Relaxed structures: P63/mmc MnBi(10-10) on Pa-3 CuS2(110)

2 cells of MnBi(10-10) on 1 of CuS2(110), with [0001] along [001]; the film is strained by −4.0% and −4.8% in the plane and +4.8% along its normal. The learned potential PET-MAD placed the film on the substrate, for up to three pairs of terminations. DFT then relaxed up to 6 Å on each side of the interface, with the rest of the substrate held and the rest of the film rigid, and the same atoms of each slab alone.

The interface (16 Bi, 12 Cu, 16 Mn and 24 S atoms), relaxed in r2SCAN+rVV10:
68
Lattice="5.7607 0 0 0 8.1468 0 0 0 40.96" pbc="T T F"
S 4.932 6.204 6.743
S 0.67 2.803 7.631
S 5.098 1.282 7.653
Cu 2.952 6.082 7.904
Cu 2.917 2.111 8.072
S 0.55 6.169 8.239
S 3.531 4.116 8.863
Cu 0.089 4.11 9.607
Cu 5.725 8.136 9.625
S 2.236 0.772 9.727
S 3.47 7.308 9.748
S 2.307 4.094 10.506
S 5.174 2.044 10.844
Cu 2.874 2.05 11.694
S 5.205 5.263 11.672
Cu 2.891 6.1 11.723
S 0.581 6.937 11.68
S 0.582 2.037 12.496
S 3.462 0 12.887
S 3.484 3.223 13.73
Cu 0.012 4.013 13.721
Cu 0 8.103 13.673
S 2.314 4.888 13.754
S 2.291 0.024 14.543
S 5.129 5.969 14.895
S 5.205 1.065 15.686
Cu 2.94 1.945 15.71
Cu 2.836 6.082 15.69
S 0.646 2.708 15.764
S 0.596 5.986 16.527
S 3.369 3.406 17.426
Cu 5.542 4.007 17.403
Cu 5.448 7.833 17.493
S 3.245 7.324 17.586
S 0.221 0.692 19.409
S 0.185 4.661 19.512
Bi 3.103 2.699 19.909
Bi 3.082 6.726 20.049
Mn 1.613 0.65 21.2
Mn 4.575 0.65 21.202
Mn 1.617 4.674 21.256
Mn 4.558 4.674 21.279
Bi 0.207 2.651 22.68
Bi 0.205 6.749 22.66
Bi 3.089 0.635 23.705
Bi 3.083 4.703 23.745
Mn 1.661 2.662 25.166
Mn 4.504 2.664 25.163
Mn 1.659 6.747 25.155
Mn 4.505 6.745 25.155
Bi 0.2 0.633 26.431
Bi 0.2 4.707 26.431
Bi 3.08 2.67 27.727
Bi 3.08 6.744 27.727
Mn 1.64 0.633 29.022
Mn 4.52 0.633 29.022
Mn 1.64 4.707 29.022
Mn 4.52 4.707 29.022
Bi 0.2 2.67 30.317
Bi 0.2 6.744 30.317
Bi 3.08 0.633 31.612
Bi 3.08 4.707 31.612
Mn 1.64 2.67 32.907
Mn 4.52 2.67 32.907
Mn 1.64 6.744 32.907
Mn 4.52 6.744 32.907
Bi 0.2 0.633 34.203
Bi 0.2 4.707 34.203

The strained slab of P63/mmc MnBi(10-10) alone (16 Bi and 16 Mn atoms), relaxed in r2SCAN+rVV10:
32
Lattice="5.7607 0 0 0 8.1468 0 0 0 28" pbc="T T F"
Bi 3.072 2.676 6.82
Bi 3.072 6.75 6.82
Mn 1.681 0.639 8.216
Mn 4.464 0.639 8.216
Mn 1.681 4.712 8.216
Mn 4.464 4.713 8.216
Bi 0.193 2.675 9.498
Bi 0.193 6.749 9.498
Bi 3.074 0.637 10.755
Bi 3.074 4.71 10.755
Mn 1.638 2.673 12.064
Mn 4.511 2.673 12.064
Mn 1.638 6.746 12.064
Mn 4.511 6.746 12.064
Bi 0.195 0.636 13.352
Bi 0.195 4.709 13.352
Bi 3.075 2.672 14.648
Bi 3.075 6.746 14.648
Mn 1.635 0.636 15.943
Mn 4.516 0.636 15.943
Mn 1.635 4.709 15.943
Mn 4.516 4.709 15.943
Bi 0.195 2.672 17.238
Bi 0.195 6.746 17.238
Bi 3.075 0.636 18.533
Bi 3.075 4.709 18.533
Mn 1.635 2.672 19.828
Mn 4.516 2.672 19.828
Mn 1.635 6.746 19.828
Mn 4.516 6.746 19.828
Bi 0.195 0.636 21.123
Bi 0.195 4.709 21.123
